Relaxed structures: Pnma GdAlO3(001) on Fm-3m K2Se(110)

1 cell of GdAlO3(001) on 1 of K2Se(110), with [100] along [1-10]; the film is strained by +3.1% and +2.3% in the plane and −1.5% along its normal. The learned potential PET-MAD placed the film on the substrate, for up to three pairs of terminations. DFT then relaxed up to 6 Å on each side of the interface, with the rest of the substrate held and the rest of the film rigid, and the same atoms of each slab alone.

The interface (14 Al, 14 Gd, 14 K, 42 O and 7 Se atoms), relaxed in r2SCAN+rVV10:
91
Lattice="5.3996 0 0 0 7.6361 0 0 0 50.4" pbc="T T F"
K 2.695 1.771 7.444
K 2.695 5.866 7.44
Se 5.392 7.634 7.581
Se 2.693 3.818 10.038
K 5.395 1.921 10.153
K 5.396 5.715 10.157
Se 0 0 12.805
K 2.7 1.909 12.805
K 2.7 5.727 12.805
K 0 1.909 15.504
Se 2.7 3.818 15.504
K 0 5.727 15.504
Se 0 0 18.204
K 2.7 1.909 18.204
K 2.7 5.727 18.204
K 5.396 1.927 20.876
Se 2.698 3.822 20.868
K 5.395 5.718 20.879
K 2.678 1.862 23.51
K 2.674 5.784 23.511
Se 5.39 0.009 23.554
O 1.801 2.167 25.876
O 1.802 5.543 25.882
Gd 0.849 0.035 26.362
O 3.19 0.038 26.607
Gd 0.602 3.854 26.803
Al 3.243 1.914 26.952
O 3.659 3.856 27.031
Al 3.244 5.798 26.953
O 4.992 1.635 27.712
O 4.993 6.077 27.713
O 2.337 1.784 28.48
O 2.339 5.931 28.481
O 0.776 3.857 28.994
Gd 3.687 0.039 29.25
Al 0.701 1.921 29.359
Al 0.702 5.792 29.36
Gd 3.109 3.856 29.487
O 0.58 0.038 29.731
O 4.534 2.255 30.426
O 4.535 5.458 30.427
O 1.799 2.289 30.899
O 1.799 5.423 30.899
O 3.28 0.039 31.491
Gd 0.427 3.856 31.834
Al 3.381 1.948 31.926
Al 3.382 5.765 31.925
Gd 0.936 0.038 32.018
O 3.482 3.856 32.361
O 4.913 1.569 33.037
O 4.912 6.145 33.037
O 2.213 1.569 33.385
O 2.212 6.145 33.383
O 0.783 3.857 34.06
Gd 3.636 0.038 34.403
Al 0.682 1.947 34.495
Al 0.682 5.766 34.495
Gd 3.127 3.856 34.587
O 0.581 0.039 34.93
O 4.55 2.326 35.605
O 4.551 5.387 35.607
O 1.85 2.326 35.954
O 1.851 5.386 35.952
O 3.28 0.039 36.629
Gd 0.427 3.856 36.972
Al 3.381 1.948 37.064
Al 3.382 5.765 37.063
Gd 0.936 0.038 37.156
O 3.482 3.856 37.499
O 4.975 1.58 38.08
O 4.975 6.133 38.081
O 2.235 6.13 38.549
O 2.235 1.582 38.551
O 0.818 3.856 39.2
Gd 3.649 0.038 39.505
Al 0.669 1.94 39.611
Al 0.67 5.771 39.611
Gd 3.037 3.855 39.729
O 0.504 0.038 40.051
O 4.445 2.234 40.502
O 4.446 5.475 40.502
O 1.78 2.245 41.181
O 1.782 5.465 41.177
O 3.124 0.038 41.915
Al 3.499 1.981 42.036
Al 3.499 5.731 42.034
Gd 0.73 0.043 42.246
Gd 0.332 3.859 42.191
O 3.447 3.856 42.369
O 5.041 1.796 43.007
O 5.042 5.918 43.005

The strained slab of Pnma GdAlO3(001) alone (14 Al, 14 Gd and 42 O atoms), relaxed in r2SCAN+rVV10:
70
Lattice="5.3996 0 0 0 7.6361 0 0 0 30.24" pbc="T T F"
O 1.721 2.085 6.549
O 1.721 5.632 6.549
O 3.325 0.04 7.226
Gd 0.627 3.858 7.335
Gd 0.997 0.04 7.393
Al 3.242 1.919 7.536
Al 3.242 5.798 7.536
O 3.591 3.859 7.643
O 4.945 1.685 8.417
O 4.945 6.032 8.417
O 2.283 1.689 9.059
O 2.283 6.028 9.059
O 0.812 3.859 9.574
Gd 3.692 0.04 9.875
Al 0.679 1.958 9.986
Al 0.679 5.759 9.986
Gd 3.121 3.858 10.072
O 0.563 0.04 10.344
O 4.524 2.281 11.062
O 4.524 5.436 11.062
O 1.798 2.299 11.504
O 1.798 5.418 11.503
O 3.27 0.041 12.116
Gd 0.417 3.858 12.459
Al 3.371 5.767 12.55
Gd 0.926 0.04 12.642
Al 3.371 1.949 12.551
O 3.472 3.858 12.986
O 4.903 1.571 13.661
O 4.902 6.147 13.662
O 2.203 1.571 14.009
O 2.201 6.147 14.007
O 0.772 3.858 14.684
Gd 3.625 0.04 15.028
Al 0.671 1.949 15.12
Al 0.671 5.768 15.12
Gd 3.116 3.858 15.212
O 0.57 0.041 15.554
O 4.54 2.328 16.23
O 4.54 5.389 16.231
O 1.839 2.328 16.579
O 1.841 5.388 16.576
O 3.27 0.041 17.254
Gd 0.417 3.858 17.597
Al 3.371 1.949 17.689
Al 3.371 5.767 17.688
Gd 0.926 0.04 17.78
O 3.472 3.858 18.124
O 4.965 1.582 18.705
O 4.965 6.135 18.705
O 2.224 1.584 19.175
O 2.224 6.132 19.174
O 0.807 3.857 19.824
Gd 3.639 0.04 20.13
Al 0.658 1.942 20.235
Al 0.659 5.773 20.235
Gd 3.027 3.857 20.353
O 0.494 0.04 20.675
O 4.434 2.236 21.126
O 4.435 5.477 21.126
O 1.769 2.247 21.805
O 1.771 5.466 21.802
O 3.113 0.04 22.54
Al 3.489 1.983 22.66
Al 3.489 5.733 22.659
Gd 0.321 3.861 22.815
Gd 0.72 0.044 22.871
O 3.437 3.858 22.994
O 5.03 1.798 23.631
O 5.031 5.92 23.629

The interface (14 Al, 14 Gd, 14 K, 42 O and 7 Se atoms), relaxed in r2SCAN+rVV10:
91
Lattice="5.3996 0 0 0 7.6361 0 0 0 50.4" pbc="T T F"
K 2.695 1.771 7.199
K 2.695 5.866 7.196
Se 5.392 7.634 7.337
Se 2.693 3.818 9.794
K 5.395 1.921 9.909
K 5.396 5.715 9.913
Se 0 0 12.56
K 2.7 1.909 12.56
K 2.7 5.727 12.56
K 0 1.909 15.26
Se 2.7 3.818 15.26
K 0 5.727 15.26
Se 0 0 17.96
K 2.7 1.909 17.96
K 2.7 5.727 17.96
K 0.022 1.937 20.637
K 5.378 5.678 20.586
Se 2.697 3.826 20.668
Se 5.319 7.598 23.16
K 2.578 5.881 23.304
K 2.928 2.033 23.515
O 4.725 2.578 25.617
O 1.54 5.802 25.738
Gd 0.329 0.417 25.927
O 2.374 1.095 25.927
Gd 0.155 4.296 26.682
Al 3.327 2.223 26.856
Al 2.804 5.795 26.912
O 4.457 6.365 27.114
O 3.127 4.028 27.173
O 4.686 1.616 27.942
O 2.106 1.944 28.428
O 2.018 6.198 28.44
O 0.461 4.095 28.922
Gd 3.387 0.24 29.291
Al 0.466 2.015 29.312
Gd 2.838 3.938 29.495
Al 0.533 5.933 29.508
O 0.323 0.121 29.802
O 4.288 5.597 30.426
O 4.285 2.407 30.486
O 1.54 2.424 30.892
O 1.587 5.532 30.937
O 3.027 0.172 31.528
Gd 0.174 3.99 31.871
Al 3.128 2.081 31.963
Al 3.129 5.899 31.962
Gd 0.683 0.172 32.055
O 3.229 3.99 32.398
O 4.66 1.703 33.074
O 4.659 6.278 33.074
O 1.96 1.702 33.421
O 1.959 6.279 33.42
O 0.53 3.99 34.097
Gd 3.383 0.172 34.44
Al 0.429 2.081 34.532
Al 0.429 5.899 34.532
Gd 2.874 3.989 34.624
O 0.328 0.172 34.967
O 4.297 2.46 35.642
O 4.298 5.52 35.644
O 1.597 2.46 35.991
O 1.598 5.52 35.988
O 3.027 0.172 36.666
Gd 0.174 3.99 37.009
Al 3.128 2.081 37.101
Al 3.129 5.899 37.1
Gd 0.683 0.172 37.193
O 3.229 3.99 37.536
O 4.703 6.281 38.145
O 4.686 1.729 38.181
O 1.97 1.687 38.54
O 2.004 6.255 38.644
O 0.549 4.056 39.175
Al 0.406 2.099 39.636
Al 0.391 5.884 39.625
Gd 3.389 0.194 39.665
Gd 2.878 3.97 39.715
O 0.303 0.129 40.142
O 4.215 5.57 40.638
O 4.316 2.375 40.765
O 1.602 2.591 40.894
O 1.588 5.548 41.46
O 2.959 0.273 41.991
Al 2.667 2.102 42.226
Al 3.299 5.626 42.211
Gd 0.159 3.772 42.319
Gd 0.551 7.549 42.344
O 3.275 3.78 42.654
O 1.093 1.909 43.219
O 4.751 5.931 43.191

The strained slab of Pnma GdAlO3(001) alone (14 Al, 14 Gd and 42 O atoms), relaxed in r2SCAN+rVV10:
70
Lattice="5.3996 0 0 0 7.6361 0 0 0 30.72" pbc="T T F"
O 5.223 2.304 6.642
O 1.609 5.97 6.574
O 3.051 0.438 7.209
Gd 0.633 4.242 7.509
Gd 0.718 0.394 7.569
Al 3.665 2.109 7.559
Al 3.021 6.248 7.592
O 3.038 3.798 7.801
O 4.691 6.178 8.334
O 4.586 1.662 8.995
O 1.855 1.734 9.134
O 2.034 6.189 9.15
O 0.54 4.032 9.769
Gd 3.326 0.196 10.162
Gd 2.905 3.921 10.173
Al 0.426 2.052 10.251
Al 0.471 5.893 10.251
O 0.299 0.084 10.644
O 4.259 5.542 11.235
O 4.296 2.438 11.368
O 1.582 2.402 11.696
O 1.584 5.539 11.712
O 3.031 0.165 12.357
Gd 0.178 3.982 12.7
Al 3.132 2.074 12.792
Al 3.132 5.891 12.791
Gd 0.687 0.164 12.884
O 3.233 3.983 13.227
O 4.664 1.695 13.903
O 4.663 6.271 13.903
O 1.963 6.272 14.249
O 1.964 1.695 14.25
O 0.534 3.983 14.926
Gd 3.387 0.164 15.269
Al 0.433 2.073 15.361
Al 0.433 5.892 15.361
Gd 2.878 3.982 15.453
O 0.332 0.165 15.795
O 4.301 2.453 16.471
O 4.302 5.513 16.472
O 1.6 2.453 16.82
O 1.602 5.513 16.817
O 3.031 0.165 17.495
Gd 0.178 3.982 17.838
Al 3.132 2.074 17.93
Al 3.132 5.891 17.929
Gd 0.687 0.164 18.021
O 3.233 3.983 18.365
O 4.689 1.722 19.01
O 4.707 6.273 18.974
O 1.974 1.68 19.369
O 2.008 6.247 19.473
O 0.553 4.049 20.004
Gd 3.392 0.186 20.494
Al 0.409 2.091 20.464
Gd 2.882 3.963 20.544
Al 0.395 5.877 20.454
O 0.307 0.122 20.971
O 4.219 5.563 21.467
O 4.32 2.368 21.594
O 1.606 2.583 21.723
O 1.592 5.541 22.289
O 2.962 0.266 22.82
Al 3.303 5.619 23.04
Al 2.671 2.095 23.055
Gd 0.163 3.765 23.148
Gd 0.554 7.542 23.173
O 3.279 3.772 23.483
O 1.097 1.902 24.048
O 4.755 5.924 24.02
